Relaxed surfaces of Cd2As2O7 (C2/m)

Miller indices refer to the conventional cell with roughly a = 6.9 Å, b = 9.0 Å, c = 4.9 Å, beta = 101.8°. A slab's termination, or an adsorbate's site, needn't be the most stable one. Unless it was free, the lattice is the bulk crystal's, which may come from another functional.

A (110) slab (4 As, 4 Cd and 14 O atoms), relaxed in r2SCAN:
22
Lattice="4.8711 0 0 0.7116 5.683 0 0 0 24.1111" pbc="T T F"
O 2.218 1.75 7.091
O 4.429 5.061 7.426
Cd 0.785 3.276 7.774
As 3.161 0.802 8.095
O 4.356 1.765 8.813
O 2.088 0.415 9.441
O 1.539 3.627 9.812
As 2.395 4.844 10.592
Cd 4.926 2.181 10.967
O 3.765 4.196 11.289
O 0.766 0.103 11.628
O 3.393 1.447 12.484
O 1.106 3.037 12.822
Cd 4.816 5.052 13.145
As 2.476 2.389 13.519
O 3.332 3.606 14.3
O 2.072 1.136 14.67
O 5.387 5.468 15.298
As 0.999 0.748 16.017
Cd 4.086 3.957 16.337
O 0.442 2.172 16.685
O 2.653 5.484 17.02

A (110) slab with H added as an adsorbate (8 As, 8 Cd, 1 H and 28 O atoms, net moment 1 μB), relaxed in r2SCAN with the first 28 atoms held:
45
Lattice="-4.1595 5.683 0 -5.5827 -5.683 0 0 0 24.1111" pbc="T T F"
O -7.524 1.75 5.841
O -2.653 1.75 5.841
O -6.025 -0.622 6.176
O -1.154 -0.622 6.176
Cd -4.798 -2.407 6.524
Cd -4.086 3.276 6.524
As -6.582 0.802 6.845
As -1.71 0.802 6.845
O -6.098 -3.918 7.563
O -5.387 1.765 7.563
O -7.655 0.415 8.191
O -2.784 0.415 8.191
O -4.043 -2.056 8.562
O -3.332 3.627 8.562
As -8.058 -0.839 9.342
As -3.187 -0.839 9.342
Cd -5.528 -3.502 9.717
Cd -4.816 2.181 9.717
O -6.689 -1.487 10.039
O -1.817 -1.487 10.039
O -8.976 0.103 10.378
O -4.105 0.103 10.378
O -6.349 1.447 11.234
O -1.478 1.447 11.234
O -4.477 -2.646 11.572
O -3.765 3.037 11.572
Cd -5.638 -0.631 11.895
Cd -0.767 -0.631 11.895
As -7.245 2.422 12.267
As -2.404 2.384 12.273
O -7.132 -2.071 13.034
O -2.199 -2.06 13.049
O -7.578 1.208 13.488
O -2.835 1.197 13.482
O -4.927 -0.485 13.993
O -0.177 -0.091 14.018
As -8.698 0.791 14.785
As -4.06 0.811 14.757
Cd -6.408 -1.789 15.074
Cd -1.675 -1.373 15.104
O -5.096 -3.495 15.514
O -4.346 2.841 15.714
O -7.751 -0.177 15.767
O -3.064 0.053 15.895
H -4.365 2.587 16.647

A (110) slab with H added as an adsorbate (8 As, 8 Cd, 1 H and 28 O atoms), relaxed in r2SCAN with the first 28 atoms held:
45
Lattice="-4.1595 5.683 0 -5.5827 -5.683 0 0 0 24.1111" pbc="T T F"
O -7.524 1.75 5.841
O -2.653 1.75 5.841
O -6.025 -0.622 6.176
O -1.154 -0.622 6.176
Cd -4.798 -2.407 6.524
Cd -4.086 3.276 6.524
As -6.582 0.802 6.845
As -1.71 0.802 6.845
O -6.098 -3.918 7.563
O -5.387 1.765 7.563
O -7.655 0.415 8.191
O -2.784 0.415 8.191
O -4.043 -2.056 8.562
O -3.332 3.627 8.562
As -8.058 -0.839 9.342
As -3.187 -0.839 9.342
Cd -5.528 -3.502 9.717
Cd -4.816 2.181 9.717
O -6.689 -1.487 10.039
O -1.817 -1.487 10.039
O -8.976 0.103 10.378
O -4.105 0.103 10.378
O -6.349 1.447 11.234
O -1.478 1.447 11.234
O -4.477 -2.646 11.572
O -3.765 3.037 11.572
Cd -5.638 -0.631 11.895
Cd -0.767 -0.631 11.895
As -7.243 2.426 12.249
As -2.386 2.408 12.271
O -2.239 -2.036 13.041
O -7.11 -2.045 13.051
O -7.628 1.202 13.499
O -2.724 1.211 13.519
O -5.034 -0.189 14.023
O -4.258 5.36 14.091
As -8.776 0.794 14.747
As -3.857 0.76 14.805
Cd -6.191 -1.796 15.036
Cd -5.702 3.914 15.12
O -4.504 2.125 15.532
O -5.112 -3.569 15.642
O -2.938 -0.218 15.81
O -7.729 -0.216 15.852
H -7.332 0.377 16.513

A (110) slab (8 As, 8 Cd and 28 O atoms), relaxed in r2SCAN with the first 28 atoms held:
44
Lattice="-4.1595 5.683 0 -5.5827 -5.683 0 0 0 24.1111" pbc="T T F"
O -7.524 1.75 5.841
O -2.653 1.75 5.841
O -6.025 -0.622 6.176
O -1.154 -0.622 6.176
Cd -4.798 -2.407 6.524
Cd -4.086 3.276 6.524
As -6.582 0.802 6.845
As -1.71 0.802 6.845
O -6.098 -3.918 7.563
O -5.387 1.765 7.563
O -7.655 0.415 8.191
O -2.784 0.415 8.191
O -4.043 -2.056 8.562
O -3.332 3.627 8.562
As -8.058 -0.839 9.342
As -3.187 -0.839 9.342
Cd -5.528 -3.502 9.717
Cd -4.816 2.181 9.717
O -6.689 -1.487 10.039
O -1.817 -1.487 10.039
O -8.976 0.103 10.378
O -4.105 0.103 10.378
O -6.349 1.447 11.234
O -1.478 1.447 11.234
O -4.477 -2.646 11.572
O -3.765 3.037 11.572
Cd -5.638 -0.631 11.895
Cd -0.767 -0.631 11.895
As -7.265 2.393 12.268
As -2.393 2.393 12.267
O -7.119 -2.07 13.043
O -2.247 -2.073 13.045
O -7.661 1.15 13.434
O -2.788 1.151 13.433
O -5.054 -0.219 14.046
O -4.343 5.463 14.043
As -3.865 0.747 14.771
As -8.742 0.751 14.77
Cd -6.37 -1.721 15.084
Cd -5.648 3.958 15.084
O -5.154 -3.516 15.439
O -4.431 2.166 15.443
O -7.798 -0.197 15.773
O -2.919 -0.2 15.771

A (110) slab (8 As, 8 Cd and 28 O atoms), relaxed in HSE06+D4 with the first 28 atoms held:
44
Lattice="-4.1595 5.683 0 -5.5827 -5.683 0 0 0 24.1111" pbc="T T F"
O -7.524 1.75 5.841
O -2.653 1.75 5.841
O -6.025 -0.622 6.176
O -1.154 -0.622 6.176
Cd -4.798 -2.407 6.524
Cd -4.086 3.276 6.524
As -6.582 0.802 6.845
As -1.71 0.802 6.845
O -6.098 -3.918 7.563
O -5.387 1.765 7.563
O -7.655 0.415 8.191
O -2.784 0.415 8.191
O -4.043 -2.056 8.562
O -3.332 3.627 8.562
As -8.058 -0.839 9.342
As -3.187 -0.839 9.342
Cd -5.528 -3.502 9.717
Cd -4.816 2.181 9.717
O -6.689 -1.487 10.039
O -1.817 -1.487 10.039
O -8.976 0.103 10.378
O -4.105 0.103 10.378
O -6.349 1.447 11.234
O -1.478 1.447 11.234
O -4.477 -2.646 11.572
O -3.765 3.037 11.572
Cd -5.638 -0.631 11.895
Cd -0.767 -0.631 11.895
As -7.27 2.387 12.256
As -2.399 2.387 12.256
O -7.128 -2.088 13.036
O -2.257 -2.088 13.036
O -7.687 1.147 13.401
O -2.816 1.147 13.401
O -5.066 -0.214 14.029
O -4.354 5.469 14.029
As -8.745 0.747 14.737
As -3.874 0.747 14.737
Cd -6.369 -1.729 15.057
Cd -5.657 3.954 15.057
O -5.149 -3.518 15.396
O -4.437 2.165 15.396
O -7.801 -0.2 15.729
O -2.93 -0.2 15.729

A (110) slab with H added as an adsorbate (8 As, 8 Cd, 1 H and 28 O atoms, net moment 1 μB), relaxed in HSE06+D4 with the first 28 atoms held:
45
Lattice="-4.1595 5.683 0 -5.5827 -5.683 0 0 0 24.1111" pbc="T T F"
O -7.524 1.75 5.841
O -2.653 1.75 5.841
O -6.025 -0.622 6.176
O -1.154 -0.622 6.176
Cd -4.798 -2.407 6.524
Cd -4.086 3.276 6.524
As -6.582 0.802 6.845
As -1.71 0.802 6.845
O -6.098 -3.918 7.563
O -5.387 1.765 7.563
O -7.655 0.415 8.191
O -2.784 0.415 8.191
O -4.043 -2.056 8.562
O -3.332 3.627 8.562
As -8.058 -0.839 9.342
As -3.187 -0.839 9.342
Cd -5.528 -3.502 9.717
Cd -4.816 2.181 9.717
O -6.689 -1.487 10.039
O -1.817 -1.487 10.039
O -8.976 0.103 10.378
O -4.105 0.103 10.378
O -6.349 1.447 11.234
O -1.478 1.447 11.234
O -4.477 -2.646 11.572
O -3.765 3.037 11.572
Cd -5.638 -0.631 11.895
Cd -0.767 -0.631 11.895
As -7.249 2.419 12.253
As -2.406 2.383 12.259
O -7.138 -2.081 13.021
O -2.209 -2.071 13.035
O -7.607 1.214 13.459
O -2.854 1.208 13.459
O -4.943 -0.466 13.976
O -0.186 -0.095 14
As -4.055 0.811 14.728
As -8.708 0.789 14.751
Cd -6.407 -1.787 15.045
Cd -1.673 -1.389 15.079
O -5.111 -3.504 15.471
O -7.762 -0.18 15.721
O -4.379 2.797 15.681
O -3.061 0.042 15.851
H -4.368 2.56 16.615
